Relaxed structures: Pm-3m Ti3AlN(100) on P63/mmc BN(0001)

5 cells of Ti3AlN(100) on 15 of BN(0001), with [02-1] along [7-5-20]; the film is strained by +0.1% and −3.7% in the plane and +2.2% along its normal. The learned potential PET-MAD placed the film on the substrate, for up to three pairs of terminations. DFT then relaxed up to 6 Å on each side of the interface, with the rest of the substrate held and the rest of the film rigid, and the same atoms of each slab alone.

The interface (15 Al, 90 B, 105 N and 45 Ti atoms), relaxed in r2SCAN+rVV10:
255
Lattice="-2.5023 8.6682 0 -8.758 -2.1671 0 0 0 43.2" pbc="T T F"
N -7.49 -1.444 6.64
B -8.741 -0.722 6.64
B -6.239 -0.722 6.64
B -3.737 -0.722 6.64
N -8.741 0.723 6.64
N -6.239 0.723 6.64
N -3.737 0.723 6.64
N -1.235 0.723 6.64
B -7.49 1.445 6.64
B -4.988 1.445 6.64
B -2.486 1.445 6.64
N -9.993 2.89 6.64
N -7.49 2.89 6.64
N -4.988 2.89 6.64
N -2.486 2.89 6.64
B -8.741 3.612 6.64
B -6.239 3.612 6.64
B -3.737 3.612 6.64
B -1.234 3.612 6.64
N -8.741 5.057 6.64
N -6.239 5.057 6.64
N -3.737 5.057 6.64
B -9.992 5.779 6.64
B -7.49 5.779 6.64
B -4.988 5.779 6.64
B -2.486 5.779 6.64
N -7.49 7.224 6.64
N -4.988 7.224 6.64
N -2.486 7.224 6.64
B -3.737 7.946 6.64
B -7.516 -1.454 9.963
N -8.768 -0.732 9.963
N -6.265 -0.732 9.963
N -3.763 -0.732 9.963
B -8.768 0.713 9.963
B -6.265 0.713 9.963
B -3.763 0.713 9.963
B -1.261 0.713 9.963
N -7.517 1.436 9.963
N -5.014 1.436 9.963
N -2.512 1.436 9.963
B -10.019 2.88 9.963
B -7.516 2.88 9.963
B -5.014 2.88 9.963
B -2.512 2.88 9.963
N -8.768 3.603 9.963
N -6.265 3.603 9.963
N -3.763 3.603 9.963
N -1.261 3.603 9.963
B -8.768 5.047 9.963
B -6.265 5.047 9.963
B -3.763 5.047 9.963
N -10.019 5.77 9.963
N -7.517 5.77 9.963
N -5.014 5.77 9.963
N -2.512 5.77 9.963
B -7.516 7.214 9.963
B -5.014 7.214 9.963
B -2.512 7.214 9.963
N -3.763 7.937 9.963
N -7.507 -1.445 13.332
B -8.758 -0.722 13.332
B -6.256 -0.722 13.332
B -3.753 -0.722 13.332
N -8.758 0.722 13.332
N -6.256 0.722 13.332
N -3.753 0.722 13.332
N -1.251 0.722 13.332
B -7.507 1.445 13.332
B -5.005 1.445 13.332
B -2.502 1.445 13.332
N -10.009 2.889 13.332
N -7.507 2.889 13.332
N -5.005 2.889 13.332
N -2.502 2.889 13.332
B -8.758 3.612 13.332
B -6.256 3.612 13.332
B -3.753 3.612 13.332
B -1.251 3.612 13.332
N -8.758 5.056 13.332
N -6.256 5.056 13.332
N -3.753 5.056 13.332
B -10.009 5.779 13.332
B -7.507 5.779 13.332
B -5.005 5.779 13.332
B -2.502 5.779 13.332
N -7.507 7.223 13.332
N -5.005 7.223 13.332
N -2.502 7.223 13.332
B -3.753 7.946 13.332
B -7.507 -1.445 16.567
N -8.758 -0.722 16.567
N -6.256 -0.722 16.567
N -3.753 -0.722 16.567
B -8.758 0.722 16.567
B -6.256 0.722 16.567
B -3.753 0.722 16.567
B -1.251 0.722 16.567
N -7.507 1.445 16.567
N -5.005 1.445 16.567
N -2.502 1.445 16.567
B -10.009 2.889 16.567
B -7.507 2.889 16.567
B -5.005 2.889 16.567
B -2.502 2.889 16.567
N -8.758 3.612 16.567
N -6.256 3.612 16.567
N -3.753 3.612 16.567
N -1.251 3.612 16.567
B -8.758 5.056 16.567
B -6.256 5.056 16.567
B -3.753 5.056 16.567
N -10.009 5.779 16.567
N -7.507 5.779 16.567
N -5.005 5.779 16.567
N -2.502 5.779 16.567
B -7.507 7.223 16.567
B -5.005 7.223 16.567
B -2.502 7.223 16.567
N -3.753 7.946 16.567
N -7.496 -1.442 19.838
B -8.746 -0.718 19.827
B -6.245 -0.718 19.834
B -3.743 -0.718 19.838
N -8.749 0.727 19.825
N -6.244 0.728 19.818
N -3.743 0.727 19.81
N -1.24 0.728 19.819
B -7.496 1.449 19.835
B -2.491 1.449 19.819
B -4.994 1.451 19.821
N -4.994 2.897 19.837
N -2.492 2.895 19.826
B -3.742 3.618 19.85
B -1.241 3.618 19.844
N -7.497 7.228 19.845
B -3.742 7.952 19.848
N -9.998 2.896 19.87
N -7.497 2.894 19.859
B -8.746 3.618 19.875
B -6.246 3.616 19.863
N -8.746 5.063 19.889
N -6.245 5.061 19.881
N -3.745 5.062 19.872
B -9.999 5.783 19.867
B -7.495 5.785 19.872
B -4.995 5.785 19.869
B -2.492 5.782 19.873
N -4.993 7.229 19.852
N -2.492 7.227 19.875
B -3.74 0.688 22.945
N -4.996 1.415 22.926
N -2.487 1.413 22.91
N -8.748 -0.76 22.981
N -3.739 -0.759 23.045
B -8.748 0.692 22.978
B -6.248 0.687 22.956
B -1.241 0.682 22.998
N -7.499 1.419 22.979
B -4.995 2.865 23.031
B -2.491 2.862 22.991
N -1.238 3.59 23.029
N -6.246 -0.763 23.06
N -3.741 3.58 23.089
N -3.745 7.903 23.142
B -7.504 -1.468 23.212
B -7.483 2.854 23.227
N -6.241 3.597 23.189
B -7.495 7.202 23.246
B -4.997 7.195 23.238
B -9.97 2.827 23.384
B -3.737 4.992 23.448
B -6.25 5.029 23.458
N -4.99 5.752 23.478
B -2.513 7.196 23.454
N -8.717 3.542 23.577
N -2.47 5.722 23.553
N -10.044 5.781 23.597
N -7.496 5.791 23.616
B -8.761 5.033 23.935
Ti -8.212 3.343 25.901
Ti -10.504 6.027 25.915
N -6.67 -1.136 25.99
N -3.722 1.44 26.026
N -9.499 1.813 25.998
N -6.479 4.425 26.019
Ti -2.246 5.459 26.044
Ti -7.69 6.067 25.961
N -3.46 7.117 26.003
Ti -4.957 5.767 26.2
Ti -5.189 0.13 26.343
Ti -5.17 2.92 26.346
Ti -2.29 -0.051 26.354
Ti -8.097 0.312 26.357
Ti -2.241 2.724 26.363
Al -9.357 4.671 28.103
Ti -6.679 -1.319 28.186
Al -0.803 1.213 28.226
Al -6.637 1.633 28.219
Ti -9.505 1.986 28.193
Al -3.632 4.26 28.201
Ti -6.625 4.49 28.187
Ti -3.327 7.04 28.187
Al -6.314 7.258 28.191
Ti -3.724 1.423 28.25
Ti -8.097 0.34 30.249
N -6.725 -1.183 30.288
Ti -2.298 -0.063 30.258
Ti -5.203 0.09 30.262
N -3.723 1.421 30.325
N -9.478 1.856 30.292
Ti -2.241 2.752 30.26
Ti -5.141 2.911 30.259
Ti -8.009 3.188 30.296
N -6.478 4.456 30.285
Ti -2.104 5.536 30.301
Ti -4.977 5.758 30.27
Ti -7.842 5.976 30.301
Ti -10.696 6.155 30.295
N -3.472 7.053 30.287
Ti -6.723 -1.178 32.394
Al -0.845 1.204 32.369
Ti -3.721 1.423 32.394
Al -6.6 1.638 32.369
Ti -9.476 1.856 32.394
Al -3.598 4.238 32.369
Ti -6.473 4.457 32.394
Al -9.353 4.672 32.369
Ti -3.47 7.057 32.394
Al -6.35 7.272 32.369
N -6.729 -1.18 34.477
Ti -2.347 -0.092 34.467
Ti -5.229 0.121 34.486
Ti -8.102 0.341 34.467
N -3.727 1.42 34.477
N -9.482 1.854 34.477
Ti -2.226 2.722 34.486
Ti -5.099 2.942 34.467
Ti -7.981 3.155 34.486
N -6.479 4.454 34.477
Ti -2.097 5.542 34.467
Ti -4.979 5.756 34.486
Ti -7.852 5.976 34.467
Ti -10.734 6.189 34.486
N -3.476 7.055 34.477
Ti -6.725 -1.173 36.525
Al -0.845 1.209 36.485
Ti -3.722 1.427 36.525
Al -6.6 1.642 36.485
Ti -9.477 1.861 36.525
Al -3.598 4.243 36.485
Ti -6.475 4.461 36.525
Al -9.353 4.676 36.485
Ti -3.472 7.062 36.525
Al -6.35 7.277 36.485

The strained slab of Pm-3m Ti3AlN(100) alone (15 Al, 15 N and 45 Ti atoms), relaxed in r2SCAN+rVV10:
75
Lattice="-2.5023 8.6682 0 -8.758 -2.1671 0 0 0 24" pbc="T T F"
N -6.711 -1.178 6.704
N -3.709 1.422 6.705
N -9.465 1.856 6.704
N -6.461 4.456 6.704
N -3.459 7.056 6.704
Ti -2.333 -0.094 7.029
Ti -5.21 0.122 7.012
Ti -8.088 0.339 7.028
Ti -2.208 2.723 7.013
Ti -5.085 2.939 7.029
Ti -7.963 3.156 7.01
Ti -2.083 5.54 7.029
Ti -4.96 5.757 7.014
Ti -7.838 5.973 7.029
Ti -10.716 6.19 7.01
Ti -6.713 -1.178 8.95
Al -0.832 1.206 8.935
Al -6.587 1.639 8.935
Ti -9.462 1.857 8.95
Al -3.584 4.24 8.936
Ti -6.463 4.455 8.95
Al -9.339 4.673 8.935
Al -6.337 7.273 8.936
Ti -3.709 1.423 8.95
Ti -3.457 7.059 8.95
N -6.712 -1.179 11.044
Ti -2.332 -0.094 11.048
Ti -5.209 0.121 11.043
Ti -8.087 0.339 11.048
N -3.709 1.422 11.045
N -9.464 1.855 11.044
Ti -2.208 2.723 11.042
Ti -5.085 2.939 11.048
Ti -7.962 3.154 11.044
N -6.462 4.456 11.044
Ti -2.08 5.542 11.048
Ti -4.96 5.756 11.042
Ti -7.838 5.972 11.048
Ti -10.716 6.191 11.043
N -3.459 7.056 11.044
Ti -6.709 -1.177 13.148
Al -0.831 1.205 13.123
Ti -3.707 1.423 13.148
Al -6.586 1.638 13.123
Ti -9.462 1.857 13.148
Al -3.584 4.239 13.123
Ti -6.459 4.457 13.148
Al -9.339 4.672 13.123
Ti -3.456 7.058 13.148
Al -6.336 7.273 13.123
N -6.715 -1.18 15.232
Ti -2.333 -0.092 15.221
Ti -5.215 0.122 15.241
Ti -8.088 0.342 15.221
N -3.713 1.421 15.232
N -9.468 1.854 15.232
Ti -2.212 2.722 15.241
Ti -5.085 2.942 15.221
Ti -7.967 3.156 15.241
N -6.465 4.454 15.232
Ti -2.083 5.543 15.221
Ti -4.965 5.756 15.241
Ti -7.838 5.976 15.221
Ti -10.72 6.19 15.241
N -3.462 7.055 15.232
Al -0.831 1.209 17.24
Al -6.586 1.643 17.24
Al -3.584 4.243 17.24
Al -9.339 4.676 17.24
Al -6.336 7.277 17.24
Ti -6.711 -1.173 17.28
Ti -3.708 1.428 17.28
Ti -9.463 1.861 17.28
Ti -6.461 4.462 17.28
Ti -3.458 7.062 17.28

The interface (15 Al, 90 B, 105 N and 45 Ti atoms), relaxed in r2SCAN+rVV10:
255
Lattice="-2.5023 8.6682 0 -8.758 -2.1671 0 0 0 44.8" pbc="T T F"
N -7.49 -1.444 6.697
B -8.741 -0.722 6.697
B -6.239 -0.722 6.697
B -3.737 -0.722 6.697
N -8.741 0.723 6.697
N -6.239 0.723 6.697
N -3.737 0.723 6.697
N -1.235 0.723 6.697
B -7.49 1.445 6.697
B -4.988 1.445 6.697
B -2.486 1.445 6.697
N -9.993 2.89 6.697
N -7.49 2.89 6.697
N -4.988 2.89 6.697
N -2.486 2.89 6.697
B -8.741 3.612 6.697
B -6.239 3.612 6.697
B -3.737 3.612 6.697
B -1.234 3.612 6.697
N -8.741 5.057 6.697
N -6.239 5.057 6.697
N -3.737 5.057 6.697
B -9.992 5.779 6.697
B -7.49 5.779 6.697
B -4.988 5.779 6.697
B -2.486 5.779 6.697
N -7.49 7.224 6.697
N -4.988 7.224 6.697
N -2.486 7.224 6.697
B -3.737 7.946 6.697
B -7.516 -1.454 10.02
N -8.768 -0.732 10.02
N -6.265 -0.732 10.02
N -3.763 -0.732 10.02
B -8.768 0.713 10.02
B -6.265 0.713 10.02
B -3.763 0.713 10.02
B -1.261 0.713 10.02
N -7.517 1.436 10.02
N -5.014 1.436 10.02
N -2.512 1.436 10.02
B -10.019 2.88 10.02
B -7.516 2.88 10.02
B -5.014 2.88 10.02
B -2.512 2.88 10.02
N -8.768 3.603 10.02
N -6.265 3.603 10.02
N -3.763 3.603 10.02
N -1.261 3.603 10.02
B -8.768 5.047 10.02
B -6.265 5.047 10.02
B -3.763 5.047 10.02
N -10.019 5.77 10.02
N -7.517 5.77 10.02
N -5.014 5.77 10.02
N -2.512 5.77 10.02
B -7.516 7.214 10.02
B -5.014 7.214 10.02
B -2.512 7.214 10.02
N -3.763 7.937 10.02
N -7.507 -1.445 13.389
B -8.758 -0.722 13.389
B -6.256 -0.722 13.389
B -3.753 -0.722 13.389
N -8.758 0.722 13.389
N -6.256 0.722 13.389
N -3.753 0.722 13.389
N -1.251 0.722 13.389
B -7.507 1.445 13.389
B -5.005 1.445 13.389
B -2.502 1.445 13.389
N -10.009 2.889 13.389
N -7.507 2.889 13.389
N -5.005 2.889 13.389
N -2.502 2.889 13.389
B -8.758 3.612 13.389
B -6.256 3.612 13.389
B -3.753 3.612 13.389
B -1.251 3.612 13.389
N -8.758 5.056 13.389
N -6.256 5.056 13.389
N -3.753 5.056 13.389
B -10.009 5.779 13.389
B -7.507 5.779 13.389
B -5.005 5.779 13.389
B -2.502 5.779 13.389
N -7.507 7.223 13.389
N -5.005 7.223 13.389
N -2.502 7.223 13.389
B -3.753 7.946 13.389
B -7.507 -1.445 16.625
N -8.758 -0.722 16.625
N -6.256 -0.722 16.625
N -3.753 -0.722 16.625
B -8.758 0.722 16.625
B -6.256 0.722 16.625
B -3.753 0.722 16.625
B -1.251 0.722 16.625
N -7.507 1.445 16.625
N -5.005 1.445 16.625
N -2.502 1.445 16.625
B -10.009 2.889 16.625
B -7.507 2.889 16.625
B -5.005 2.889 16.625
B -2.502 2.889 16.625
N -8.758 3.612 16.625
N -6.256 3.612 16.625
N -3.753 3.612 16.625
N -1.251 3.612 16.625
B -8.758 5.056 16.625
B -6.256 5.056 16.625
B -3.753 5.056 16.625
N -10.009 5.779 16.625
N -7.507 5.779 16.625
N -5.005 5.779 16.625
N -2.502 5.779 16.625
B -7.507 7.223 16.625
B -5.005 7.223 16.625
B -2.502 7.223 16.625
N -3.753 7.946 16.625
N -7.503 -1.454 19.97
B -8.754 -0.732 19.97
B -6.253 -0.731 19.97
B -3.75 -0.732 19.969
N -8.753 0.713 19.973
N -6.251 0.713 19.97
N -3.751 0.713 19.971
N -1.247 0.712 19.97
B -7.502 1.436 19.972
B -5.001 1.436 19.973
B -2.499 1.434 19.97
N -10.006 2.878 19.974
N -7.505 2.88 19.974
N -5.002 2.881 19.973
N -2.5 2.879 19.972
B -8.756 3.603 19.972
B -6.254 3.603 19.973
B -3.75 3.602 19.974
B -1.248 3.6 19.97
N -8.754 5.047 19.972
N -6.253 5.047 19.974
N -3.749 5.047 19.974
B -10.005 5.769 19.971
B -7.503 5.771 19.971
B -5.001 5.769 19.972
B -2.498 5.769 19.971
N -7.504 7.216 19.971
N -5.002 7.214 19.972
N -2.498 7.214 19.972
B -3.75 7.935 19.969
B -7.498 -1.452 23.322
N -8.748 -0.731 23.302
N -6.244 -0.734 23.328
N -3.741 -0.732 23.32
B -8.746 0.713 23.316
B -6.245 0.711 23.328
B -3.742 0.712 23.314
B -1.239 0.713 23.308
N -7.496 1.435 23.327
N -4.993 1.432 23.321
N -2.491 1.435 23.316
B -9.995 2.88 23.342
B -4.991 2.876 23.342
B -2.491 2.88 23.327
N -8.746 3.603 23.322
N -3.742 3.6 23.316
N -1.239 3.603 23.335
B -8.745 5.046 23.338
B -3.742 5.045 23.335
N -9.996 5.77 23.331
N -7.494 5.769 23.344
N -4.992 5.768 23.326
B -7.494 7.214 23.333
B -4.992 7.213 23.319
B -2.491 7.215 23.336
N -3.741 7.937 23.306
B -7.497 2.879 23.352
N -6.243 3.601 23.393
B -6.243 5.048 23.36
N -2.49 5.769 23.359
Al -0.431 0.252 27.282
Ti -3.312 0.473 27.271
Al -6.184 0.686 27.259
Ti -9.06 0.901 27.27
Al -3.182 3.286 27.273
Ti -6.059 3.504 27.258
Al -8.937 3.719 27.27
Ti -3.056 6.103 27.267
Al -5.933 6.322 27.266
Ti -8.813 6.537 27.263
Ti -4.808 -0.831 29.33
N -3.307 0.469 29.311
N -9.062 0.903 29.311
Ti -1.805 1.769 29.334
Ti -7.56 2.204 29.327
N -6.059 3.503 29.305
Ti -4.558 4.802 29.329
Ti -7.435 5.02 29.347
Ti -10.313 5.237 29.33
N -3.056 6.103 29.31
N -8.811 6.537 29.307
Ti -7.685 -0.614 29.352
Ti -4.684 1.986 29.351
Ti -1.68 4.587 29.351
Ti -4.433 7.619 29.354
Al -0.428 0.252 31.411
Ti -3.308 0.469 31.409
Al -6.184 0.686 31.412
Ti -9.061 0.904 31.408
Al -3.182 3.286 31.411
Ti -6.06 3.503 31.406
Al -8.936 3.72 31.41
Ti -3.056 6.103 31.408
Al -5.934 6.319 31.411
Ti -8.811 6.537 31.407
Ti -4.809 -0.831 33.514
Ti -7.685 -0.614 33.517
N -3.307 0.469 33.503
N -9.062 0.902 33.503
Ti -1.806 1.77 33.514
Ti -4.682 1.987 33.517
Ti -7.561 2.203 33.514
N -6.059 3.502 33.503
Ti -1.679 4.587 33.517
Ti -4.559 4.803 33.514
Ti -7.435 5.021 33.517
Ti -10.314 5.237 33.514
N -3.056 6.103 33.503
N -8.812 6.536 33.503
Ti -4.432 7.621 33.517
Al -0.425 0.253 35.61
Ti -3.305 0.47 35.603
Al -6.181 0.686 35.61
Ti -9.06 0.903 35.603
Al -3.178 3.287 35.61
Ti -6.057 3.504 35.603
Al -8.933 3.72 35.61
Ti -3.055 6.104 35.603
Al -5.93 6.321 35.61
Ti -8.81 6.538 35.603
Ti -4.807 -0.831 37.508
Ti -7.682 -0.616 37.516
Ti -1.805 1.769 37.508
Ti -4.68 1.985 37.516
Ti -7.56 2.203 37.508
Ti -1.677 4.585 37.516
Ti -4.557 4.803 37.508
Ti -7.432 5.019 37.516
Ti -10.312 5.236 37.508
Ti -4.429 7.619 37.516
N -3.304 0.468 37.853
N -9.059 0.901 37.853
N -6.056 3.502 37.853
N -3.054 6.102 37.853
N -8.809 6.535 37.853

The strained slab of Pm-3m Ti3AlN(100) alone (15 Al, 15 N and 45 Ti atoms), relaxed in r2SCAN+rVV10:
75
Lattice="-2.5023 8.6682 0 -8.758 -2.1671 0 0 0 24" pbc="T T F"
Al -0.438 0.261 6.706
Ti -3.315 0.478 6.701
Al -6.193 0.695 6.705
Ti -9.071 0.912 6.701
Al -3.19 3.295 6.706
Ti -6.068 3.512 6.701
Al -8.945 3.728 6.706
Ti -3.065 6.113 6.701
Al -5.942 6.329 6.705
Ti -8.82 6.546 6.701
N -3.315 0.478 8.74
N -9.071 0.911 8.74
N -6.068 3.512 8.74
N -3.065 6.112 8.74
N -8.82 6.545 8.74
Ti -4.817 -0.822 8.758
Ti -7.694 -0.605 8.779
Ti -1.814 1.778 8.759
Ti -4.691 1.995 8.78
Ti -7.569 2.212 8.759
Ti -1.689 4.595 8.78
Ti -4.566 4.812 8.759
Ti -7.444 5.029 8.779
Ti -10.322 5.246 8.759
Ti -4.441 7.629 8.78
Al -0.438 0.261 10.839
Ti -3.316 0.477 10.838
Al -6.193 0.694 10.839
Ti -9.07 0.911 10.838
Al -3.19 3.295 10.839
Ti -6.068 3.512 10.838
Al -8.945 3.728 10.839
Ti -3.066 6.112 10.838
Al -5.943 6.328 10.839
Ti -8.82 6.546 10.838
Ti -4.818 -0.823 12.944
Ti -7.693 -0.606 12.947
N -3.315 0.476 12.932
N -9.07 0.91 12.932
Ti -1.815 1.777 12.944
Ti -4.691 1.995 12.947
Ti -7.57 2.211 12.944
N -6.068 3.51 12.932
Ti -1.688 4.595 12.947
Ti -4.567 4.811 12.944
Ti -7.443 5.029 12.947
Ti -10.323 5.245 12.944
N -3.065 6.111 12.932
N -8.82 6.544 12.932
Ti -4.44 7.629 12.947
Al -0.434 0.261 15.04
Ti -3.313 0.478 15.033
Al -6.189 0.694 15.04
Ti -9.069 0.911 15.033
Al -3.186 3.294 15.04
Ti -6.066 3.512 15.033
Al -8.942 3.728 15.04
Ti -3.063 6.112 15.033
Al -5.939 6.328 15.04
Ti -8.819 6.545 15.033
Ti -4.816 -0.823 16.937
Ti -7.691 -0.608 16.945
Ti -1.813 1.777 16.937
Ti -4.688 1.993 16.945
Ti -7.569 2.21 16.937
Ti -1.685 4.593 16.945
Ti -4.566 4.811 16.937
Ti -7.441 5.026 16.945
Ti -10.321 5.244 16.937
Ti -4.438 7.627 16.945
N -3.313 0.475 17.283
N -9.068 0.909 17.283
N -6.065 3.509 17.283
N -3.062 6.11 17.283
N -8.818 6.543 17.283
